Relaxed structures: Pbcn Mo2C(101) on P-31m Li2ZrF6(10-11)

2 cells of Mo2C(101) on 3 of Li2ZrF6(10-11), with [1-1-1] along [1-10-1]; the film is strained by +4.7% and +3.7% in the plane and −3.0% along its normal. The learned potential PET-MAD placed the film on the substrate, for up to three pairs of terminations. DFT then relaxed up to 6 Å on each side of the interface, with the rest of the substrate held and the rest of the film rigid, and the same atoms of each slab alone.

The interface (28 C, 108 F, 36 Li, 56 Mo and 18 Zr atoms), relaxed in r2SCAN+rVV10:
246
Lattice="7.3579 6.2692 0 -7.3579 6.2692 0 0 0 44.8" pbc="T T F"
F -4.097 5.822 6.793
F 0.808 5.822 6.793
F 5.714 5.822 6.793
F 0.829 0.865 7.779
F -1.623 7.134 7.779
F 3.282 7.134 7.779
Li -0.131 2.345 8.29
F -0.88 4.186 8.299
F 4.025 4.186 8.299
Li -2.583 8.615 8.29
Li 2.322 8.615 8.29
F 1.572 10.456 8.299
Zr -4.981 6.074 8.472
Zr -0.076 6.074 8.472
Zr 4.83 6.074 8.472
F -1.758 1.697 8.774
F -4.211 7.966 8.774
F 0.694 7.966 8.774
Li -2.426 3.481 9.288
Li 2.479 3.481 9.288
Li 0.027 9.751 9.288
F -3.327 5.219 9.382
F 1.578 5.219 9.382
F -0.875 11.489 9.382
F 0.795 2.676 9.913
F -1.658 8.945 9.913
F 3.248 8.945 9.913
F -5.73 6.149 10.41
F -0.825 6.149 10.41
F 4.08 6.149 10.41
F -1.633 3.599 10.98
F 3.272 3.599 10.98
F 0.82 9.868 10.98
Li -2.455 5.433 11.181
Li 2.45 5.433 11.181
Li -0.003 11.702 11.181
F -0.808 0.923 11.507
F -3.26 7.192 11.507
F 1.645 7.192 11.507
Zr 0.013 2.745 11.795
Zr -2.439 9.014 11.795
Zr 2.466 9.014 11.795
F -4.068 4.568 12.001
F 0.837 4.568 12.001
F -1.615 10.838 12.001
Li -4.915 6.336 12.224
Li -0.01 6.337 12.224
Li 4.895 6.337 12.224
F 1.64 1.843 12.565
F -0.813 8.112 12.565
F 4.093 8.112 12.565
F -1.635 5.513 13.049
F 3.271 5.513 13.049
F 0.818 11.783 13.049
F -0.818 2.804 13.622
F -3.271 9.074 13.622
F 1.634 9.074 13.622
F -4.089 6.474 14.091
F 0.816 6.474 14.091
F 5.722 6.474 14.091
Li -4.905 8.253 14.377
Li 0 8.253 14.377
Li 4.905 8.253 14.377
F -3.271 3.762 14.662
F 1.634 3.763 14.662
F -0.818 10.032 14.662
Zr -2.453 5.598 14.898
Zr 2.453 5.598 14.898
Zr 0 11.867 14.898
F 0.818 1.165 15.133
F -1.635 7.434 15.133
F 3.271 7.434 15.133
Li 0 2.943 15.418
Li -2.453 9.213 15.418
Li 2.453 9.213 15.418
F -0.816 4.723 15.704
F 4.089 4.723 15.704
F 1.636 10.992 15.704
F -1.635 2.123 16.173
F -4.087 8.392 16.173
F 0.818 8.392 16.173
F -3.271 5.683 16.746
F 1.634 5.683 16.746
F 6.54 5.683 16.746
F 0.816 3.083 17.215
F -1.636 9.352 17.215
F 3.269 9.352 17.215
Li -4.905 4.862 17.501
Li 0 4.862 17.501
Li 4.905 4.862 17.501
F -5.723 6.641 17.786
F -0.818 6.641 17.786
F 4.087 6.641 17.786
Zr -2.453 2.207 18.022
Zr 2.453 2.208 18.022
Zr 0 8.477 18.022
F -1.635 4.043 18.257
F 3.271 4.043 18.257
F 0.818 10.312 18.257
Li -2.453 5.822 18.542
Li 2.453 5.822 18.542
Li 0 12.091 18.542
F -0.816 1.332 18.828
F -3.269 7.601 18.828
F 1.636 7.601 18.828
F -4.087 5.001 19.297
F 0.818 5.001 19.297
F 5.723 5.001 19.297
F 1.635 2.292 19.87
F -0.818 8.562 19.87
F 4.087 8.562 19.87
F 3.28 5.947 20.346
F -6.536 5.964 20.326
F -1.628 5.957 20.353
Li 0.007 1.471 20.593
Li -2.433 7.739 20.643
Li 2.464 7.734 20.637
F -0.815 3.253 20.898
F -3.256 9.507 20.925
F 1.647 9.513 20.914
Zr 0 5.08 21.148
Zr -4.92 5.086 21.154
Zr 4.915 5.082 21.159
F -4.053 6.903 21.415
F 0.822 6.905 21.394
F 5.755 6.907 21.402
Li 2.502 2.418 21.646
Li -2.446 2.426 21.658
Li 0.035 8.677 21.709
F 1.629 4.182 21.944
F -0.797 10.458 21.934
F -3.273 4.219 21.962
F 0.884 1.604 22.358
F 3.31 7.855 22.409
F -1.625 7.873 22.48
F 4.1 5.1 22.983
F -5.736 5.199 22.971
F -0.825 5.166 23.02
F -1.58 2.59 23.423
F 0.921 8.866 23.51
F -4.102 8.807 23.593
Li 0.029 10.613 23.648
Li -2.572 4.387 23.707
Li 2.47 4.36 23.676
F 1.72 6.078 23.996
F 6.628 6.105 24.07
Zr 0.068 1.7 24.186
Zr 2.582 7.933 24.304
F -3.226 6.123 24.36
Zr -2.4 7.988 24.353
F 0.835 3.554 24.533
F -3.979 3.479 24.614
F -1.595 9.838 24.576
Li 0.122 5.429 24.713
F 4.12 6.948 25.08
F -0.718 7.124 25.07
Li 5.275 5.452 25.269
F -5.937 7.043 25.397
F -0.933 1.945 25.894
Li -4.641 5.514 25.854
F 1.583 7.79 26.009
F -3.021 8.1 26.241
C -1.224 5.508 27.439
C 6.062 5.519 27.399
Mo 0.121 7.064 27.437
Mo 0.116 0.822 27.518
C 2.413 10.356 27.649
C 2.444 4.077 27.678
Mo 0.385 4.14 27.81
Mo 0.328 10.438 27.781
Mo -2.898 4.272 28.074
Mo 4.46 4.27 28.088
Mo -2.6 6.988 28.2
Mo 4.77 7.043 28.237
Mo -5.038 5.771 29.021
Mo 2.321 5.759 29
Mo 2.34 2.542 29.148
Mo 2.342 8.845 29.134
C -2.889 2.602 29.338
C 0.779 7.292 29.316
C -2.893 8.841 29.32
C 0.772 1.012 29.369
Mo -0.735 8.831 29.546
Mo -0.736 2.562 29.588
Mo -0.685 11.934 29.629
Mo -0.688 5.695 29.662
Mo -3.1 7.237 30.746
Mo 4.249 7.223 30.746
Mo -3.012 4.095 30.852
Mo 4.358 4.093 30.853
C -4.573 5.657 31.024
C 2.786 5.654 31.015
C -0.881 4.087 31.084
C -0.873 10.334 31.078
Mo 1.267 4.079 31.287
Mo 1.316 7.212 31.344
Mo 1.267 10.353 31.301
Mo -6.037 7.21 31.371
Mo -1.009 2.546 32.514
Mo -1.067 5.693 32.46
Mo 6.291 5.693 32.46
Mo -1.009 8.815 32.514
C 1.137 2.555 32.757
C -2.545 7.255 32.758
C 4.813 7.254 32.758
C 1.137 8.825 32.757
Mo -4.013 5.677 33.05
Mo 3.345 5.677 33.05
Mo -4.077 8.799 33.002
Mo 3.281 8.799 33.002
Mo 0.932 0.962 34.159
Mo 0.986 4.086 34.202
Mo 0.932 7.231 34.159
Mo 0.986 10.355 34.202
C -4.2 4.074 34.403
C 3.158 4.074 34.403
C -0.497 5.657 34.472
C -0.497 11.926 34.472
Mo -2.068 4.141 34.704
Mo -1.971 7.228 34.747
Mo 5.387 7.228 34.747
Mo -2.068 10.411 34.704
Mo -4.386 5.645 35.837
Mo 2.972 5.645 35.837
Mo 3.002 2.618 35.946
Mo 3.002 8.887 35.946
C -2.191 2.566 36.172
C -5.867 7.286 36.154
C 1.491 7.286 36.154
C -2.191 8.835 36.172
Mo -0.064 2.542 36.378
Mo -0.064 8.812 36.378
Mo -0.068 5.769 36.49
Mo -0.068 12.038 36.49
Mo -2.513 7.063 37.308
Mo 4.845 7.063 37.308
Mo -2.227 4.236 37.437
Mo -2.227 10.505 37.437
C -0.133 4.084 37.743
C -0.133 10.353 37.743
Mo 1.961 4.154 37.766
Mo 1.961 10.423 37.766
Mo -5.121 7.117 37.96
Mo 2.237 7.117 37.96
C -3.79 5.524 38.061
C 3.568 5.524 38.061

The strained slab of Pbcn Mo2C(101) alone (28 C and 56 Mo atoms), relaxed in r2SCAN+rVV10:
84
Lattice="7.3579 6.2692 0 -7.3579 6.2692 0 0 0 24" pbc="T T F"
C -1.295 5.486 6.657
C 6.063 5.486 6.657
Mo 0.019 0.835 6.785
Mo 0.019 7.104 6.785
Mo 0.293 4.095 6.989
C 2.398 4.051 6.995
C 2.398 10.32 6.995
Mo 0.293 10.364 6.989
Mo -2.89 4.216 7.295
Mo 4.468 4.216 7.295
Mo -2.596 7.018 7.455
Mo 4.762 7.018 7.455
Mo -5.046 5.752 8.245
Mo 2.311 5.752 8.245
Mo 2.342 2.519 8.369
Mo 2.342 8.788 8.369
C 0.765 0.992 8.605
C -2.885 2.561 8.567
C 0.765 7.261 8.605
C -2.885 8.83 8.567
Mo -0.718 2.592 8.792
Mo -0.717 8.862 8.792
Mo -0.687 5.609 8.879
Mo -0.687 11.879 8.879
Mo -3.096 7.205 9.988
Mo 4.262 7.205 9.987
Mo -3.013 4.079 10.067
Mo 4.345 4.08 10.067
C -4.568 5.644 10.249
C 2.79 5.644 10.249
C -0.882 4.054 10.341
C -0.882 10.324 10.341
Mo 1.269 4.071 10.56
Mo -6.053 7.175 10.608
Mo 1.305 7.174 10.608
Mo 1.269 10.341 10.56
Mo -1.069 5.672 11.704
Mo 6.289 5.672 11.704
Mo -1.012 2.525 11.757
Mo -1.012 8.794 11.757
C 1.135 2.534 12.001
C -2.548 7.233 12.002
C 4.81 7.233 12.002
C 1.135 8.803 12.001
Mo -4.079 8.778 12.246
Mo 3.279 8.778 12.246
Mo -4.016 5.656 12.293
Mo 3.342 5.656 12.293
Mo 0.929 0.941 13.403
Mo 0.984 4.064 13.446
Mo 0.929 7.21 13.403
Mo 0.984 10.334 13.446
C -4.202 4.053 13.647
C 3.156 4.053 13.647
C -0.5 5.636 13.716
C -0.5 11.905 13.716
Mo -2.07 4.12 13.948
Mo -2.07 10.39 13.948
Mo -1.974 7.207 13.99
Mo 5.384 7.207 13.99
Mo -4.388 5.623 15.081
Mo 2.97 5.623 15.081
Mo 3 2.597 15.189
Mo 3 8.866 15.189
C -2.193 2.545 15.416
C -5.869 7.265 15.397
C 1.489 7.265 15.397
C -2.193 8.814 15.416
Mo -0.066 2.521 15.622
Mo -0.066 8.79 15.622
Mo -0.071 5.747 15.734
Mo -0.071 12.017 15.734
Mo -2.516 7.042 16.552
Mo 4.842 7.042 16.552
Mo -2.229 4.215 16.681
Mo -2.229 10.484 16.681
C -0.135 4.063 16.987
Mo 1.958 4.133 17.009
C -0.135 10.332 16.987
Mo 1.958 10.402 17.009
Mo -5.124 7.096 17.204
Mo 2.234 7.096 17.204
C -3.792 5.502 17.305
C 3.566 5.503 17.305

The interface (28 C, 108 F, 36 Li, 56 Mo and 18 Zr atoms), relaxed in r2SCAN+rVV10:
246
Lattice="7.3579 6.2692 0 -7.3579 6.2692 0 0 0 44.8" pbc="T T F"
F -4.097 5.822 6.519
F 0.808 5.822 6.519
F 5.714 5.822 6.519
F 0.829 0.865 7.505
F -1.623 7.134 7.505
F 3.282 7.134 7.505
Li -0.131 2.345 8.017
F -0.88 4.186 8.025
F 4.025 4.186 8.025
Li -2.583 8.615 8.017
Li 2.322 8.615 8.017
F 1.572 10.456 8.025
Zr -4.981 6.074 8.198
Zr -0.076 6.074 8.198
Zr 4.83 6.074 8.198
F -1.758 1.697 8.5
F -4.211 7.966 8.5
F 0.694 7.966 8.5
Li -2.426 3.481 9.014
Li 2.479 3.481 9.014
Li 0.027 9.751 9.014
F -3.327 5.219 9.108
F 1.578 5.219 9.108
F -0.875 11.489 9.108
F 0.795 2.676 9.639
F -1.658 8.945 9.639
F 3.248 8.945 9.639
F -5.73 6.149 10.137
F -0.825 6.149 10.137
F 4.08 6.149 10.137
F -1.633 3.599 10.707
F 3.272 3.599 10.707
F 0.82 9.868 10.707
Li -2.455 5.433 10.907
Li 2.45 5.433 10.907
Li -0.003 11.702 10.907
F -0.808 0.923 11.234
F -3.26 7.192 11.234
F 1.645 7.192 11.234
Zr 0.013 2.745 11.521
Zr -2.439 9.014 11.521
Zr 2.466 9.014 11.521
F -4.068 4.568 11.727
F 0.837 4.568 11.727
F -1.615 10.838 11.727
Li -4.915 6.336 11.95
Li -0.01 6.337 11.95
Li 4.895 6.337 11.95
F 1.64 1.843 12.291
F -0.813 8.112 12.291
F 4.093 8.112 12.291
F -1.635 5.513 12.775
F 3.271 5.513 12.775
F 0.818 11.783 12.775
F -0.818 2.804 13.349
F -3.271 9.074 13.349
F 1.634 9.074 13.349
F -4.089 6.474 13.818
F 0.816 6.474 13.818
F 5.722 6.474 13.818
Li -4.905 8.253 14.103
Li 0 8.253 14.103
Li 4.905 8.253 14.103
F -3.271 3.762 14.389
F 1.634 3.763 14.389
F -0.818 10.032 14.389
Zr -2.453 5.598 14.624
Zr 2.453 5.598 14.624
Zr 0 11.867 14.624
F 0.818 1.165 14.86
F -1.635 7.434 14.86
F 3.271 7.434 14.86
Li 0 2.943 15.145
Li -2.453 9.213 15.145
Li 2.453 9.213 15.145
F -0.816 4.723 15.431
F 4.089 4.723 15.431
F 1.636 10.992 15.431
F -1.635 2.123 15.899
F -4.087 8.392 15.899
F 0.818 8.392 15.899
F -3.271 5.683 16.473
F 1.634 5.683 16.473
F 6.54 5.683 16.473
F 0.816 3.083 16.942
F -1.636 9.352 16.942
F 3.269 9.352 16.942
Li -4.905 4.862 17.227
Li 0 4.862 17.227
Li 4.905 4.862 17.227
F -5.723 6.641 17.513
F -0.818 6.641 17.513
F 4.087 6.641 17.513
Zr -2.453 2.207 17.748
Zr 2.453 2.208 17.748
Zr 0 8.477 17.748
F -1.635 4.043 17.984
F 3.271 4.043 17.984
F 0.818 10.312 17.984
Li -2.453 5.822 18.269
Li 2.453 5.822 18.269
Li 0 12.091 18.269
F -0.816 1.332 18.555
F -3.269 7.601 18.555
F 1.636 7.601 18.555
F -4.087 5.001 19.024
F 0.818 5.001 19.024
F 5.723 5.001 19.024
F 1.635 2.292 19.597
F -0.818 8.562 19.597
F 4.087 8.562 19.597
F -6.52 5.962 20.089
F -1.632 5.956 20.056
F 3.263 5.956 20.064
Li -2.454 7.741 20.327
Li 2.47 7.739 20.32
Li 0.019 1.469 20.419
F -0.798 3.247 20.621
F -3.276 9.514 20.644
F 1.648 9.517 20.645
Zr -4.887 5.08 20.869
Zr 0.003 5.09 20.888
Zr 4.884 5.081 20.875
F -4.075 6.907 21.148
F 0.847 6.925 21.12
F 5.741 6.892 21.121
Li -2.369 2.421 21.409
Li 0.02 8.698 21.352
Li 2.428 2.406 21.451
F -0.805 10.482 21.641
F -3.277 4.191 21.704
F 1.644 4.194 21.67
F -1.599 7.893 22.078
F 3.344 7.859 22.093
F 0.806 1.603 22.275
F -5.702 5.142 22.74
F -0.86 5.154 22.665
F 4.137 5.151 22.75
F -1.557 2.56 23.225
F -4.042 8.849 23.229
F 0.842 8.899 23.225
Li -2.371 4.327 23.448
Li 2.352 4.356 23.43
Li -0.06 10.663 23.352
F 1.727 6.118 23.728
F -3.188 6.106 23.833
Zr -2.351 7.972 23.935
Zr 2.493 7.953 23.899
F 6.66 6.089 23.955
Zr 0.061 1.73 24.196
F -1.602 9.83 24.232
F -4.086 3.525 24.292
F 0.987 3.462 24.391
Li -4.795 5.348 24.403
Li 5.109 5.374 24.706
F -0.749 7.123 24.697
F 4.051 7.013 24.836
F -5.675 6.969 24.923
F -1.087 1.995 25.779
F 1.746 7.735 25.774
F -3.11 8.089 25.823
Li 0.3 6.253 25.889
Mo 3.185 6.462 26.99
Mo -4.258 6.717 27.124
C -0.513 6.357 27.848
C 6.872 6.295 27.871
Mo 5.409 7.736 27.873
Mo -1.937 7.92 27.949
C 3.247 4.781 28.039
C -4.161 4.877 27.974
Mo 5.407 4.825 28.127
Mo -1.975 4.901 28.116
Mo 1.107 5.039 28.49
Mo 1.1 11.285 28.506
Mo 1.014 1.405 28.562
Mo 0.974 7.696 28.616
Mo 3.317 3.328 29.532
Mo 3.417 6.498 29.513
Mo 3.336 9.654 29.488
Mo -3.951 6.467 29.574
C 1.19 3.27 29.714
C 1.217 9.54 29.737
C -2.453 8.028 29.842
C 4.896 8.03 29.776
Mo -0.954 3.33 29.944
Mo -0.927 9.568 29.97
Mo -1.029 6.35 30.069
Mo 6.346 6.367 30.101
Mo 1.385 1.674 31.17
Mo 1.3 4.8 31.247
Mo 1.446 7.955 31.189
Mo 1.311 11.071 31.25
C -0.827 4.771 31.519
C 2.861 6.374 31.529
C -0.823 11.045 31.52
C -4.519 6.379 31.558
Mo -2.981 4.828 31.778
Mo 4.372 4.844 31.777
Mo -3.021 7.935 31.82
Mo 4.347 7.953 31.783
Mo -0.633 6.405 32.915
Mo 6.725 6.405 32.915
Mo -0.691 3.258 32.968
Mo -0.691 9.527 32.968
C 0.845 1.697 33.213
C -2.837 3.267 33.212
C 0.845 7.967 33.213
C -2.837 9.537 33.212
Mo 2.377 3.242 33.457
Mo -5.045 6.389 33.504
Mo 2.313 6.389 33.504
Mo 2.377 9.512 33.457
Mo -2.638 7.924 34.567
Mo 4.72 7.924 34.567
Mo -2.728 4.743 34.716
Mo 4.63 4.743 34.716
C -4.883 4.807 34.906
C 2.475 4.807 34.906
C -1.214 6.33 34.896
C 6.144 6.33 34.896
Mo 0.263 1.664 35.186
Mo 0.359 4.825 35.157
Mo 0.263 7.934 35.186
Mo 0.359 11.095 35.157
Mo 2.691 3.2 36.347
Mo -4.582 6.493 36.333
Mo 2.776 6.493 36.333
Mo 2.691 9.469 36.347
C 0.506 3.205 36.619
C 0.506 9.475 36.619
C -3.143 7.985 36.682
C 4.215 7.985 36.682
Mo -1.675 3.176 36.774
Mo -1.675 9.445 36.774
Mo -1.623 6.481 36.882
Mo 5.735 6.481 36.882
Mo 0.767 1.386 37.733
Mo 0.767 7.655 37.733
Mo 0.419 4.811 37.866
Mo 0.419 11.08 37.866
C -1.655 4.749 38.146
Mo -3.743 4.866 38.071
Mo 3.614 4.867 38.071
C -1.655 11.019 38.146
C -5.354 6.14 38.348
C 2.004 6.141 38.348

The strained slab of Pbcn Mo2C(101) alone (28 C and 56 Mo atoms), relaxed in r2SCAN+rVV10:
84
Lattice="7.3579 6.2692 0 -7.3579 6.2692 0 0 0 25.6" pbc="T T F"
Mo -4.215 6.753 7.167
Mo 3.143 6.753 7.167
C -0.466 6.338 7.917
C 6.891 6.339 7.917
C -4.126 4.884 8.016
C 3.232 4.884 8.016
Mo -1.98 7.777 7.957
Mo 5.378 7.778 7.957
Mo -1.944 4.872 8.187
Mo 5.414 4.872 8.187
Mo 1.037 1.426 8.578
Mo 1.108 5.01 8.552
Mo 1.037 7.695 8.578
Mo 1.108 11.279 8.552
Mo 3.356 3.334 9.491
Mo 3.355 9.603 9.491
Mo -3.941 6.453 9.588
Mo 3.417 6.453 9.588
C 1.229 3.255 9.76
C 1.229 9.524 9.76
C -2.438 8.032 9.868
C 4.92 8.032 9.868
Mo -0.93 3.321 10.012
Mo -0.93 9.59 10.012
Mo -1.018 6.376 10.156
Mo 6.34 6.376 10.156
Mo 1.409 1.692 11.219
Mo 1.409 7.961 11.219
Mo 1.333 4.806 11.275
Mo 1.333 11.075 11.275
C -0.806 4.782 11.559
C -4.499 6.39 11.591
C 2.859 6.39 11.591
C -0.806 11.051 11.559
Mo -2.966 4.826 11.815
Mo 4.391 4.826 11.814
Mo -3.017 7.948 11.85
Mo 4.34 7.948 11.85
Mo -0.675 3.264 13.011
Mo -0.618 6.41 12.957
Mo 6.74 6.41 12.957
Mo -0.675 9.533 13.011
C 0.861 1.703 13.255
C -2.822 3.273 13.255
C 0.861 7.972 13.255
C -2.822 9.542 13.255
Mo 2.392 3.248 13.499
Mo -5.029 6.394 13.547
Mo 2.329 6.394 13.547
Mo 2.392 9.517 13.499
Mo -2.623 7.929 14.609
Mo 4.735 7.93 14.609
Mo -2.713 4.748 14.758
Mo 4.645 4.748 14.758
C -4.867 4.812 14.948
C 2.49 4.812 14.948
C -1.198 6.335 14.939
C 6.16 6.335 14.939
Mo 0.279 1.67 15.229
Mo 0.375 4.83 15.2
Mo 0.279 7.939 15.229
Mo 0.375 11.1 15.2
Mo 2.706 3.205 16.389
Mo -4.566 6.499 16.375
Mo 2.792 6.499 16.375
Mo 2.706 9.474 16.389
C 0.522 3.211 16.662
C -3.128 7.991 16.725
C 4.23 7.991 16.725
C 0.522 9.48 16.662
Mo -1.659 3.182 16.817
Mo -1.659 9.451 16.817
Mo -1.607 6.487 16.924
Mo 5.751 6.487 16.924
Mo 0.783 1.391 17.775
Mo 0.783 7.66 17.775
Mo 0.434 4.816 17.908
Mo 0.434 11.085 17.908
Mo -3.728 4.872 18.113
Mo 3.63 4.872 18.113
C -1.639 4.755 18.189
C -1.639 11.024 18.189
C -5.338 6.146 18.39
C 2.02 6.146 18.39

The interface (28 C, 108 F, 36 Li, 56 Mo and 18 Zr atoms), relaxed in r2SCAN+rVV10:
246
Lattice="7.3579 6.2692 0 -7.3579 6.2692 0 0 0 44.8" pbc="T T F"
F -4.097 5.822 6.586
F 0.808 5.822 6.586
F 5.714 5.822 6.586
F 0.829 0.865 7.572
F -1.623 7.134 7.572
F 3.282 7.134 7.572
Li -0.131 2.345 8.083
F -0.88 4.186 8.092
F 4.025 4.186 8.092
Li -2.583 8.615 8.083
Li 2.322 8.615 8.083
F 1.572 10.456 8.092
Zr -4.981 6.074 8.265
Zr -0.076 6.074 8.265
Zr 4.83 6.074 8.265
F -1.758 1.697 8.567
F -4.211 7.966 8.567
F 0.694 7.966 8.567
Li -2.426 3.481 9.081
Li 2.479 3.481 9.081
Li 0.027 9.751 9.081
F -3.327 5.219 9.175
F 1.578 5.219 9.175
F -0.875 11.489 9.175
F 0.795 2.676 9.706
F -1.658 8.945 9.706
F 3.248 8.945 9.706
F -5.73 6.149 10.203
F -0.825 6.149 10.203
F 4.08 6.149 10.203
F -1.633 3.599 10.774
F 3.272 3.599 10.774
F 0.82 9.868 10.774
Li -2.455 5.433 10.974
Li 2.45 5.433 10.974
Li -0.003 11.702 10.974
F -0.808 0.923 11.3
F -3.26 7.192 11.3
F 1.645 7.192 11.3
Zr 0.013 2.745 11.588
Zr -2.439 9.014 11.588
Zr 2.466 9.014 11.588
F -4.068 4.568 11.794
F 0.837 4.568 11.794
F -1.615 10.838 11.794
Li -4.915 6.336 12.017
Li -0.01 6.337 12.017
Li 4.895 6.337 12.017
F 1.64 1.843 12.358
F -0.813 8.112 12.358
F 4.093 8.112 12.358
F -1.635 5.513 12.842
F 3.271 5.513 12.842
F 0.818 11.783 12.842
F -0.818 2.804 13.415
F -3.271 9.074 13.415
F 1.634 9.074 13.415
F -4.089 6.474 13.884
F 0.816 6.474 13.884
F 5.722 6.474 13.884
Li -4.905 8.253 14.17
Li 0 8.253 14.17
Li 4.905 8.253 14.17
F -3.271 3.762 14.455
F 1.634 3.763 14.455
F -0.818 10.032 14.455
Zr -2.453 5.598 14.691
Zr 2.453 5.598 14.691
Zr 0 11.867 14.691
F 0.818 1.165 14.926
F -1.635 7.434 14.926
F 3.271 7.434 14.926
Li 0 2.943 15.211
Li -2.453 9.213 15.211
Li 2.453 9.213 15.211
F -0.816 4.723 15.497
F 4.089 4.723 15.497
F 1.636 10.992 15.497
F -1.635 2.123 15.966
F -4.087 8.392 15.966
F 0.818 8.392 15.966
F -3.271 5.683 16.539
F 1.634 5.683 16.539
F 6.54 5.683 16.539
F 0.816 3.083 17.008
F -1.636 9.352 17.008
F 3.269 9.352 17.008
Li -4.905 4.862 17.294
Li 0 4.862 17.294
Li 4.905 4.862 17.294
F -5.723 6.641 17.579
F -0.818 6.641 17.579
F 4.087 6.641 17.579
Zr -2.453 2.207 17.815
Zr 2.453 2.208 17.815
Zr 0 8.477 17.815
F -1.635 4.043 18.05
F 3.271 4.043 18.05
F 0.818 10.312 18.05
Li -2.453 5.822 18.335
Li 2.453 5.822 18.335
Li 0 12.091 18.335
F -0.816 1.332 18.622
F -3.269 7.601 18.622
F 1.636 7.601 18.622
F -4.087 5.001 19.09
F 0.818 5.001 19.09
F 5.723 5.001 19.09
F 1.635 2.292 19.664
F -0.818 8.562 19.664
F 4.087 8.562 19.664
F -1.625 5.946 20.143
F 3.268 5.959 20.145
F -6.523 5.968 20.153
Li -2.458 7.741 20.384
Li 2.47 7.748 20.442
Li 0.012 1.462 20.451
F 1.652 9.529 20.636
F -0.802 3.233 20.698
F -3.288 9.524 20.715
Zr 0 5.066 20.943
Zr 4.898 5.082 20.939
Zr -4.895 5.075 20.952
F -4.069 6.913 21.206
F 0.84 6.884 21.187
F 5.728 6.903 21.192
Li 0.038 8.69 21.404
Li -2.423 2.39 21.504
Li 2.459 2.41 21.487
F -3.226 4.202 21.702
F -0.815 10.482 21.718
F 1.639 4.196 21.776
F -1.62 7.887 22.101
F 0.847 1.628 22.286
F 3.273 7.895 22.259
F -0.747 5.094 22.826
F 4.111 5.145 22.816
F -5.68 5.154 22.8
F 0.901 8.893 23.083
F -1.49 2.566 23.3
F -4.065 8.855 23.35
Li -2.423 4.287 23.416
Li 0.017 10.601 23.45
Li 2.42 4.349 23.502
F -3.12 6.068 23.902
F 6.619 6.089 23.852
F 1.737 6.08 24
Zr -2.339 7.956 23.975
Zr 2.438 8.008 24.115
Zr 0.12 1.63 24.179
F -3.969 3.534 24.255
F -1.636 9.831 24.323
F -0.595 7.183 24.473
F 0.911 3.485 24.602
Li 5.005 5.445 24.59
Li 0.095 5.495 24.753
Li -4.564 5.359 24.927
F -5.636 6.979 24.897
F 3.989 7.039 24.911
F 1.345 8.745 25.603
F -1.044 1.734 25.819
F -2.661 7.754 25.931
C -0.362 5.316 26.927
C -0.299 11.509 26.938
C -4.025 3.937 27.248
C 3.334 3.954 27.228
Mo 1.222 4.036 27.304
Mo 1.208 10.2 27.351
Mo -1.972 4.087 27.614
Mo -1.687 6.774 27.639
Mo 5.789 6.766 27.59
Mo -1.967 10.352 27.616
Mo -4.088 5.639 28.531
Mo 3.319 5.668 28.514
C -1.863 2.371 28.72
C -5.56 7.177 28.713
C 1.805 7.177 28.704
C -1.902 8.645 28.745
Mo -4.071 8.68 28.664
Mo 3.329 8.656 28.667
Mo 0.301 2.394 29.006
Mo 0.374 5.662 28.988
Mo 0.269 8.625 29.046
Mo 0.324 11.988 29.007
Mo -2.163 7.139 30.198
Mo 5.211 7.153 30.19
Mo -2.053 3.96 30.279
Mo -2.055 10.227 30.282
C 0.084 3.977 30.476
C -3.619 5.515 30.492
C 3.751 5.53 30.482
C 0.069 10.234 30.494
Mo 2.213 3.961 30.716
Mo 2.19 10.216 30.715
Mo -5.085 7.07 30.829
Mo 2.275 7.069 30.822
Mo -0.084 5.594 31.861
Mo -0.084 11.864 31.856
Mo -0.042 2.446 31.976
Mo -0.042 8.714 31.986
C 2.11 2.452 32.192
C -1.573 7.151 32.193
C 5.785 7.151 32.193
C 2.11 8.722 32.192
Mo -3.104 8.696 32.437
Mo 4.254 8.696 32.437
Mo -3.041 5.574 32.485
Mo 4.317 5.574 32.485
Mo 1.976 4.002 33.621
Mo -5.463 7.136 33.592
Mo 1.895 7.136 33.592
Mo 1.976 10.271 33.621
C 0.439 5.555 33.838
C 0.439 11.824 33.838
C -3.212 3.969 33.868
C 4.146 3.969 33.868
Mo -0.995 0.871 34.203
Mo -1.066 3.992 34.17
Mo -0.995 7.14 34.203
Mo -1.066 10.261 34.17
Mo -3.38 5.576 35.262
Mo 3.978 5.576 35.262
Mo -3.343 8.808 35.42
Mo 4.015 8.808 35.42
C -4.851 7.22 35.552
C 2.507 7.22 35.552
C -1.178 2.429 35.69
C -1.178 8.699 35.69
Mo -6.349 5.592 35.813
Mo 1.009 5.592 35.813
Mo 0.957 2.511 35.943
Mo 0.957 8.78 35.943
Mo -1.303 4.16 36.894
Mo -1.41 6.933 36.889
Mo 5.948 6.933 36.889
Mo -1.303 10.429 36.894
Mo -4.396 4.085 37.249
Mo 2.962 4.085 37.249
C 0.781 4.002 37.426
C 0.781 10.271 37.426
C -2.872 5.516 37.462
C 4.486 5.516 37.462
Mo -4.401 6.924 37.451
Mo 2.957 6.924 37.451
Mo -6.682 5.856 38.232
Mo 0.676 5.856 38.232
